Relaxed surfaces of CaBi6V4O20 (P-1)

Miller indices refer to the conventional cell with roughly a = 7.0 Å, b = 7.9 Å, c = 9.3 Å, alpha = 106.0°, beta = 95.2°, gamma = 112.4°. A slab's termination, or an adsorbate's site, needn't be the most stable one. Unless it was free, the lattice is the bulk crystal's, which may come from another functional.

A (010) slab with H added as an adsorbate (12 Bi, 2 Ca, 1 H, 40 O and 8 V atoms, net moment 1 μB), relaxed in r2SCAN+U with the first 17 atoms held:
63
Lattice="7.0675 0 0 0.7213 9.4164 0 0 0 30.3101" pbc="T T F"
O 3.525 3.861 6.443
O 5.294 8.864 7.064
V 2.871 4.053 7.888
O 1.541 5.193 7.904
Bi 6.378 5.158 8.561
V 4.974 8.921 8.624
O 2.404 2.516 8.674
O 4.101 4.632 9.018
O 3.197 9.032 8.994
Bi 0.677 1.249 9.065
O 5.42 7.326 9.349
O 5.175 0.739 9.386
O 6.622 3.306 9.698
Bi 2.454 6.966 9.707
O 7.481 5.833 10.334
Ca 4.158 2.587 10.364
O 1.145 8.425 10.672
O 1.136 1.661 11.078
Bi 6.39 7.375 11.441
O 2.767 4.092 11.655
Bi 0.313 3.762 11.752
O 5.329 5.16 11.809
O 3.255 6.878 11.76
O 3.732 0.555 12.011
O 5.473 2.561 12.419
V 3.721 5.306 12.362
Bi 1.434 0.132 12.478
V 4.963 1.072 13.083
O 0.553 6.218 13.13
O 7.014 9.392 13.057
O 1.263 2.051 13.741
O 3.658 5.327 14.077
O 4.376 1.174 14.686
V 7.037 6.319 14.735
O 5.703 7.411 14.759
Bi 3.489 7.259 15.333
O 6.531 4.831 15.405
V 1.207 2.08 15.457
O 1.197 6.856 15.8
O 6.671 2.232 16.024
Bi 4.623 3.631 16.049
O 1.673 0.51 16.065
O 2.167 3.294 16.151
Bi 5.603 0.004 16.377
O 3.78 5.721 16.728
O 4.498 8.377 17.133
O 4.498 1.548 17.481
Ca 0.779 4.768 17.476
Bi 2.469 0.42 18.112
O 5.368 4.078 18.111
O 6.84 6.622 18.433
O 6.573 0.026 18.462
Bi 4.24 6.131 18.738
O 0.902 2.778 18.822
O 2.46 7.768 18.819
Bi 5.585 2.226 19.246
O 2.512 4.91 19.173
V 0.684 7.859 19.19
O 3.479 2.188 19.977
V 2.108 3.337 19.978
O 7.444 7.907 20.761
O 1.362 3.519 21.623
H 1.704 4.121 22.291

A (010) slab with H added as an adsorbate (12 Bi, 2 Ca, 1 H, 40 O and 8 V atoms, net moment 1 μB), relaxed in r2SCAN+U with the first 17 atoms held:
63
Lattice="7.0675 0 0 0.7213 9.4164 0 0 0 30.3101" pbc="T T F"
O 3.525 3.861 6.443
O 5.294 8.864 7.064
V 2.871 4.053 7.888
O 1.541 5.193 7.904
Bi 6.378 5.158 8.561
V 4.974 8.921 8.624
O 2.404 2.516 8.674
O 4.101 4.632 9.018
O 3.197 9.032 8.994
Bi 0.677 1.249 9.065
O 5.42 7.326 9.349
O 5.175 0.739 9.386
O 6.622 3.306 9.698
Bi 2.454 6.966 9.707
O 7.481 5.833 10.334
Ca 4.158 2.587 10.364
O 1.145 8.425 10.672
O 1.139 1.66 11.079
Bi 6.391 7.38 11.441
Bi 0.31 3.76 11.749
O 2.777 4.095 11.652
O 5.339 5.164 11.831
O 3.266 6.881 11.754
O 3.734 0.553 12.03
O 5.484 2.558 12.409
V 3.724 5.31 12.364
Bi 1.436 0.126 12.476
V 4.97 1.077 13.095
O 0.578 6.248 13.124
O 7.019 9.391 13.065
O 1.278 2.045 13.747
O 3.638 5.336 14.078
O 4.393 1.207 14.696
V 7.05 6.316 14.726
O 5.708 7.396 14.766
Bi 3.505 7.252 15.328
O 6.55 4.811 15.356
V 1.226 2.057 15.46
O 1.202 6.826 15.821
O 6.698 2.228 16.037
O 1.674 0.478 16.063
Bi 4.628 3.597 16.058
O 2.198 3.258 16.175
Bi 6.358 9.413 16.434
O 3.82 5.725 16.722
O 4.511 8.372 17.175
Ca 0.76 4.76 17.42
O 4.533 1.557 17.494
Bi 2.469 0.434 18.122
O 5.385 4.076 18.111
O 6.793 6.607 18.429
O 6.58 0.028 18.477
Bi 4.3 6.159 18.716
O 0.841 2.777 18.829
O 2.516 7.838 18.906
O 2.496 4.931 19.127
V 0.723 7.797 19.183
Bi 5.619 2.233 19.266
O 3.406 2.28 19.944
V 2.061 3.402 19.936
O 7.356 7.983 20.941
O 1.4 3.645 21.38
H 7.592 7.242 21.512

A (010) slab with H added as an adsorbate (12 Bi, 2 Ca, 1 H, 40 O and 8 V atoms, net moment 1 μB), relaxed in r2SCAN+U with the first 17 atoms held:
63
Lattice="7.0675 0 0 0.7213 9.4164 0 0 0 30.3101" pbc="T T F"
O 3.525 3.861 6.443
O 5.294 8.864 7.064
V 2.871 4.053 7.888
O 1.541 5.193 7.904
Bi 6.378 5.158 8.561
V 4.974 8.921 8.624
O 2.404 2.516 8.674
O 4.101 4.632 9.018
O 3.197 9.032 8.994
Bi 0.677 1.249 9.065
O 5.42 7.326 9.349
O 5.175 0.739 9.386
O 6.622 3.306 9.698
Bi 2.454 6.966 9.707
O 7.481 5.833 10.334
Ca 4.158 2.587 10.364
O 1.145 8.425 10.672
O 1.136 1.66 11.078
Bi 6.39 7.376 11.443
O 2.774 4.094 11.651
Bi 0.311 3.759 11.75
O 5.336 5.166 11.829
O 3.261 6.88 11.757
O 3.731 0.553 12.016
O 5.48 2.558 12.405
V 3.721 5.308 12.364
Bi 1.433 0.127 12.476
V 4.964 1.077 13.084
O 0.574 6.241 13.132
O 7.013 9.392 13.066
O 1.273 2.052 13.74
O 3.636 5.327 14.078
O 4.376 1.204 14.683
V 7.045 6.31 14.734
O 5.702 7.389 14.766
Bi 3.498 7.248 15.334
O 6.545 4.807 15.367
V 1.218 2.055 15.452
O 1.194 6.822 15.834
O 1.667 0.476 16.044
O 6.687 2.22 16.026
Bi 4.614 3.595 16.052
O 2.187 3.254 16.177
Bi 5.619 0.003 16.4
O 3.818 5.715 16.723
O 4.502 8.366 17.167
Ca 0.76 4.747 17.432
O 4.516 1.559 17.475
Bi 2.468 0.425 18.115
O 5.376 4.066 18.115
O 6.783 6.582 18.448
O 6.548 0.053 18.452
Bi 4.325 6.107 18.719
O 0.814 2.756 18.834
O 2.473 7.831 18.909
O 2.525 4.869 19.121
V 0.693 7.818 19.162
Bi 5.627 2.188 19.257
O 3.374 2.2 19.927
V 2.061 3.356 19.935
O 7.225 8.076 20.888
O 1.433 3.611 21.389
H 7.436 7.371 21.511

A (010) slab with H added as an adsorbate (12 Bi, 2 Ca, 1 H, 40 O and 8 V atoms, net moment 1 μB), relaxed in r2SCAN+U with the first 17 atoms held:
63
Lattice="7.0675 0 0 0.7213 9.4164 0 0 0 30.3101" pbc="T T F"
O 3.525 3.861 6.443
O 5.294 8.864 7.064
V 2.871 4.053 7.888
O 1.541 5.193 7.904
Bi 6.378 5.158 8.561
V 4.974 8.921 8.624
O 2.404 2.516 8.674
O 4.101 4.632 9.018
O 3.197 9.032 8.994
Bi 0.677 1.249 9.065
O 5.42 7.326 9.349
O 5.175 0.739 9.386
O 6.622 3.306 9.698
Bi 2.454 6.966 9.707
O 7.481 5.833 10.334
Ca 4.158 2.587 10.364
O 1.145 8.425 10.672
O 1.136 1.659 11.077
Bi 6.39 7.374 11.441
O 2.767 4.091 11.652
Bi 0.314 3.761 11.751
O 5.33 5.16 11.813
O 3.256 6.876 11.761
O 3.735 0.55 12.01
O 5.47 2.56 12.421
V 3.722 5.304 12.363
Bi 1.436 0.128 12.476
V 4.96 1.073 13.086
O 0.557 6.219 13.126
O 7.015 9.397 13.066
O 1.287 2.053 13.734
O 3.655 5.319 14.078
O 4.362 1.172 14.688
V 7.031 6.319 14.73
O 5.7 7.414 14.748
Bi 3.493 7.243 15.335
V 1.201 2.08 15.447
O 6.523 4.834 15.395
O 1.19 6.841 15.806
O 6.653 2.227 15.971
O 1.651 0.502 16.063
Bi 4.615 3.638 16.082
O 2.155 3.289 16.153
Bi 5.595 0.032 16.355
O 3.784 5.725 16.751
O 4.494 8.411 17.098
O 4.519 1.571 17.518
Ca 0.814 4.83 17.452
Bi 2.478 0.408 18.077
O 5.389 4.078 18.124
O 6.628 0.088 18.436
O 6.882 6.667 18.467
O 0.769 2.748 18.76
Bi 4.196 6.063 18.802
O 2.487 7.803 18.841
O 2.509 4.869 19.132
Bi 5.771 2.224 19.227
V 0.705 7.917 19.203
V 1.837 3.41 20.121
O 3.372 2.194 20.283
O 7.442 8.022 20.765
H 3.395 1.782 21.156
O 1.17 3.723 21.548

A (010) slab with H added as an adsorbate (12 Bi, 2 Ca, 1 H, 40 O and 8 V atoms, net moment 1 μB), relaxed in r2SCAN+U with the first 17 atoms held:
63
Lattice="7.0675 0 0 0.7213 9.4164 0 0 0 30.3101" pbc="T T F"
O 3.525 3.861 6.443
O 5.294 8.864 7.064
V 2.871 4.053 7.888
O 1.541 5.193 7.904
Bi 6.378 5.158 8.561
V 4.974 8.921 8.624
O 2.404 2.516 8.674
O 4.101 4.632 9.018
O 3.197 9.032 8.994
Bi 0.677 1.249 9.065
O 5.42 7.326 9.349
O 5.175 0.739 9.386
O 6.622 3.306 9.698
Bi 2.454 6.966 9.707
O 7.481 5.833 10.334
Ca 4.158 2.587 10.364
O 1.145 8.425 10.672
O 1.14 1.659 11.076
Bi 6.388 7.377 11.439
Bi 0.321 3.764 11.749
O 2.769 4.097 11.663
O 5.334 5.166 11.818
O 3.261 6.883 11.756
O 3.74 0.553 12.017
O 5.473 2.562 12.425
V 3.725 5.314 12.369
Bi 1.44 0.126 12.474
V 4.964 1.076 13.092
O 0.556 6.234 13.126
O 7.019 9.404 13.063
O 1.303 2.047 13.72
O 3.662 5.351 14.082
O 4.369 1.171 14.7
V 7.034 6.345 14.729
O 5.701 7.436 14.757
V 1.219 2.094 15.432
O 6.543 4.865 15.415
Bi 3.501 7.268 15.354
O 1.195 6.875 15.801
O 6.657 2.242 15.936
O 1.67 0.528 16.065
O 2.181 3.32 16.094
Bi 4.651 3.615 16.089
Bi 5.601 0.056 16.374
O 3.724 5.733 16.774
O 4.519 8.412 17.124
Ca 0.927 4.906 17.4
O 4.551 1.623 17.522
Bi 2.495 0.438 18.099
O 5.408 4.139 18.127
O 6.627 0.113 18.477
O 6.88 6.683 18.472
O 0.844 2.725 18.572
Bi 4.281 6.063 18.777
O 2.476 7.821 18.85
Bi 5.925 2.285 19.228
O 2.542 4.845 19.21
V 0.712 7.934 19.221
V 1.789 3.416 20.077
O 3.126 2.044 20.316
O 7.469 8.018 20.79
O 0.516 3.492 21.103
H 3.225 1.717 21.217

A (010) slab with H added as an adsorbate (12 Bi, 2 Ca, 1 H, 40 O and 8 V atoms, net moment 1 μB), relaxed in r2SCAN+U with the first 17 atoms held:
63
Lattice="7.0675 0 0 0.7213 9.4164 0 0 0 30.3101" pbc="T T F"
O 3.525 3.861 6.443
O 5.294 8.864 7.064
V 2.871 4.053 7.888
O 1.541 5.193 7.904
Bi 6.378 5.158 8.561
V 4.974 8.921 8.624
O 2.404 2.516 8.674
O 4.101 4.632 9.018
O 3.197 9.032 8.994
Bi 0.677 1.249 9.065
O 5.42 7.326 9.349
O 5.175 0.739 9.386
O 6.622 3.306 9.698
Bi 2.454 6.966 9.707
O 7.481 5.833 10.334
Ca 4.158 2.587 10.364
O 1.145 8.425 10.672
O 1.104 1.642 11.091
Bi 6.303 7.354 11.415
O 2.647 4.068 11.559
Bi 0.375 3.808 11.711
O 3.243 6.895 11.736
O 5.396 5.255 11.788
O 3.714 0.521 12.03
V 3.735 5.223 12.305
Bi 1.396 0.042 12.419
O 5.298 2.632 12.518
O 6.271 0.066 13.086
V 4.899 1.097 13.115
O 0.583 6.275 13.149
O 1.329 2.015 13.815
O 3.675 5.28 14.169
V 7.042 6.342 14.723
O 4.304 1.132 14.758
O 5.724 7.454 14.807
Bi 3.445 7.159 15.178
O 6.502 4.839 15.35
V 1.234 2.058 15.488
O 1.248 6.762 15.807
Bi 4.527 3.765 15.89
O 6.673 2.188 16.011
O 1.718 0.501 16.16
O 2.157 3.343 16.169
Bi 5.546 0.113 16.332
O 3.83 5.759 16.726
O 4.505 8.315 17.348
Ca 0.74 4.798 17.356
O 4.429 1.567 17.538
O 5.421 4.18 18.062
Bi 2.473 0.42 18.169
O 6.763 6.74 18.233
O 6.548 0.173 18.544
Bi 4.631 6.361 18.579
O 0.833 2.78 18.785
O 2.298 7.831 19.034
Bi 5.558 2.349 19.211
V 7.635 7.993 19.183
O 2.253 5.053 19.405
O 3.345 2.393 20.004
V 1.906 3.337 20.034
H 2.018 5.8 19.974
O 7.149 7.868 20.706
O 1.128 3.334 21.429

A (010) slab with H added as an adsorbate (12 Bi, 2 Ca, 1 H, 40 O and 8 V atoms, net moment 1 μB), relaxed in r2SCAN+U with the first 17 atoms held:
63
Lattice="7.0675 0 0 0.7213 9.4164 0 0 0 30.3101" pbc="T T F"
O 3.525 3.861 6.443
O 5.294 8.864 7.064
V 2.871 4.053 7.888
O 1.541 5.193 7.904
Bi 6.378 5.158 8.561
V 4.974 8.921 8.624
O 2.404 2.516 8.674
O 4.101 4.632 9.018
O 3.197 9.032 8.994
Bi 0.677 1.249 9.065
O 5.42 7.326 9.349
O 5.175 0.739 9.386
O 6.622 3.306 9.698
Bi 2.454 6.966 9.707
O 7.481 5.833 10.334
Ca 4.158 2.587 10.364
O 1.145 8.425 10.672
O 1.144 1.66 11.079
Bi 6.393 7.386 11.437
O 2.779 4.097 11.689
O 3.269 6.883 11.747
Bi 0.311 3.757 11.753
O 5.335 5.161 11.838
O 3.741 0.554 12.014
O 5.489 2.551 12.415
V 3.728 5.323 12.379
Bi 1.446 0.127 12.481
O 7.019 9.375 13.042
V 4.978 1.063 13.083
O 0.557 6.251 13.117
O 1.261 2.011 13.747
O 3.655 5.398 14.098
O 4.394 1.151 14.69
V 7.074 6.321 14.734
O 5.756 7.421 14.843
O 6.579 4.82 15.364
Bi 3.514 7.238 15.379
V 1.225 2.082 15.464
O 1.288 6.784 15.792
O 6.651 2.187 16.019
O 1.758 0.574 16.112
O 2.18 3.349 16.058
Bi 4.696 3.594 16.139
Bi 5.565 0.084 16.444
O 3.84 5.721 16.803
Ca 0.933 4.851 17.387
O 4.527 8.295 17.368
O 4.387 1.595 17.472
O 5.571 4.175 18.121
Bi 2.524 0.603 18.246
O 6.817 6.766 18.215
O 6.623 0.167 18.53
O 0.941 2.676 18.524
Bi 4.695 6.359 18.63
O 2.337 7.769 19.137
V 0.629 7.967 19.22
Bi 6.012 2.369 19.372
O 2.237 4.94 19.395
H 2.162 5.719 19.962
O 3.12 2.085 20.114
V 1.811 3.197 20.128
O 7.113 7.872 20.714
O 0.337 3.113 21.03

A (010) slab with H added as an adsorbate (12 Bi, 2 Ca, 1 H, 40 O and 8 V atoms, net moment 1 μB), relaxed in r2SCAN+U with the first 17 atoms held:
63
Lattice="7.0675 0 0 0.7213 9.4164 0 0 0 30.3101" pbc="T T F"
O 3.525 3.861 6.443
O 5.294 8.864 7.064
V 2.871 4.053 7.888
O 1.541 5.193 7.904
Bi 6.378 5.158 8.561
V 4.974 8.921 8.624
O 2.404 2.516 8.674
O 4.101 4.632 9.018
O 3.197 9.032 8.994
Bi 0.677 1.249 9.065
O 5.42 7.326 9.349
O 5.175 0.739 9.386
O 6.622 3.306 9.698
Bi 2.454 6.966 9.707
O 7.481 5.833 10.334
Ca 4.158 2.587 10.364
O 1.145 8.425 10.672
O 1.138 1.662 11.076
Bi 6.39 7.375 11.441
O 2.76 4.096 11.65
Bi 0.315 3.767 11.753
O 5.326 5.16 11.802
O 3.257 6.881 11.758
O 3.736 0.555 12.016
O 5.468 2.562 12.436
V 3.72 5.308 12.359
Bi 1.436 0.136 12.478
V 4.965 1.07 13.091
O 0.549 6.213 13.121
O 7.019 9.395 13.051
O 1.274 2.068 13.734
O 3.658 5.331 14.072
O 4.383 1.146 14.702
V 7.044 6.32 14.733
O 5.72 7.425 14.764
Bi 3.501 7.27 15.324
V 1.201 2.078 15.449
O 6.528 4.836 15.403
O 1.216 6.847 15.785
O 1.653 0.502 16.04
O 6.664 2.231 16.016
Bi 4.612 3.641 16.071
O 2.165 3.266 16.188
Bi 5.605 0.017 16.377
O 3.806 5.743 16.721
O 4.494 8.413 17.118
O 4.52 1.558 17.499
Ca 0.766 4.77 17.475
Bi 2.482 0.451 18.092
O 5.348 4.084 18.119
O 6.869 6.67 18.414
O 6.588 0.085 18.515
Bi 4.213 6.111 18.752
O 2.472 7.794 18.82
O 0.71 2.863 18.898
O 2.524 4.857 19.071
V 0.702 7.888 19.199
Bi 5.679 2.229 19.251
O 3.276 2.188 19.977
V 2.051 3.38 20.06
O 7.481 7.851 20.777
O 1.365 3.949 21.627
H 0.887 4.78 21.719

A (010) slab with H added as an adsorbate (12 Bi, 2 Ca, 1 H, 40 O and 8 V atoms, net moment 1 μB), relaxed in r2SCAN+U with the first 17 atoms held:
63
Lattice="7.0675 0 0 0.7213 9.4164 0 0 0 30.3101" pbc="T T F"
O 3.525 3.861 6.443
O 5.294 8.864 7.064
V 2.871 4.053 7.888
O 1.541 5.193 7.904
Bi 6.378 5.158 8.561
V 4.974 8.921 8.624
O 2.404 2.516 8.674
O 4.101 4.632 9.018
O 3.197 9.032 8.994
Bi 0.677 1.249 9.065
O 5.42 7.326 9.349
O 5.175 0.739 9.386
O 6.622 3.306 9.698
Bi 2.454 6.966 9.707
O 7.481 5.833 10.334
Ca 4.158 2.587 10.364
O 1.145 8.425 10.672
O 1.135 1.66 11.078
Bi 6.39 7.373 11.445
O 2.773 4.095 11.648
Bi 0.314 3.758 11.75
O 5.337 5.167 11.833
O 3.261 6.881 11.757
O 3.729 0.553 12.014
O 5.48 2.556 12.401
V 3.72 5.308 12.365
Bi 1.432 0.125 12.474
V 4.962 1.077 13.081
O 0.575 6.242 13.136
O 7.01 9.392 13.067
O 1.27 2.055 13.735
O 3.631 5.322 14.077
O 4.373 1.21 14.679
V 7.039 6.308 14.736
O 5.692 7.384 14.762
Bi 3.492 7.243 15.339
V 1.215 2.056 15.448
O 6.543 4.804 15.369
O 1.182 6.824 15.841
O 1.664 0.477 16.034
O 6.684 2.22 16.025
Bi 4.616 3.583 16.049
O 2.186 3.251 16.176
Bi 5.616 0 16.39
O 3.811 5.709 16.725
O 4.502 8.367 17.154
Ca 0.767 4.745 17.436
O 4.515 1.559 17.467
Bi 2.47 0.423 18.106
O 5.374 4.061 18.116
O 6.539 0.05 18.44
O 6.787 6.563 18.481
Bi 4.331 6.08 18.72
O 0.814 2.746 18.832
O 2.469 7.831 18.899
O 2.527 4.854 19.129
V 0.694 7.82 19.165
Bi 5.63 2.171 19.254
O 3.376 2.18 19.919
V 2.063 3.337 19.936
O 7.239 8.156 20.884
O 1.44 3.583 21.394
H 7.47 7.506 21.556

A (010) slab (12 Bi, 2 Ca, 40 O and 8 V atoms), relaxed in r2SCAN+U with the first 17 atoms held:
62
Lattice="7.0675 0 0 0.7213 9.4164 0 0 0 30.3101" pbc="T T F"
O 3.525 3.861 6.443
O 5.294 8.864 7.064
V 2.871 4.053 7.888
O 1.541 5.193 7.904
Bi 6.378 5.158 8.561
V 4.974 8.921 8.624
O 2.404 2.516 8.674
O 4.101 4.632 9.018
O 3.197 9.032 8.994
Bi 0.677 1.249 9.065
O 5.42 7.326 9.349
O 5.175 0.739 9.386
O 6.622 3.306 9.698
Bi 2.454 6.966 9.707
O 7.481 5.833 10.334
Ca 4.158 2.587 10.364
O 1.145 8.425 10.672
O 1.138 1.661 11.077
Bi 6.389 7.376 11.44
O 2.768 4.094 11.656
Bi 0.314 3.762 11.751
O 5.33 5.162 11.816
O 3.256 6.879 11.759
O 3.736 0.552 12.013
O 5.474 2.559 12.42
V 3.721 5.308 12.365
Bi 1.437 0.131 12.476
V 4.965 1.072 13.086
O 0.556 6.222 13.126
O 7.018 9.393 13.06
O 1.279 2.053 13.737
O 3.653 5.332 14.08
O 4.376 1.169 14.69
V 7.034 6.317 14.729
O 5.702 7.412 14.757
Bi 3.494 7.257 15.339
O 6.524 4.828 15.392
V 1.211 2.079 15.452
O 1.196 6.835 15.803
O 6.67 2.225 16.003
O 1.677 0.509 16.06
Bi 4.619 3.628 16.062
O 2.164 3.295 16.157
Bi 5.607 0.013 16.376
O 3.795 5.726 16.738
O 4.506 8.378 17.145
Ca 0.775 4.8 17.448
O 4.516 1.554 17.484
Bi 2.475 0.422 18.111
O 5.381 4.082 18.116
O 6.825 6.647 18.426
O 6.582 0.06 18.465
Bi 4.257 6.141 18.749
O 0.839 2.754 18.796
O 2.456 7.771 18.821
O 2.527 4.876 19.139
V 0.68 7.881 19.189
Bi 5.62 2.232 19.254
O 3.399 2.206 19.917
V 2.063 3.339 19.927
O 7.425 7.938 20.749
O 1.403 3.532 21.369
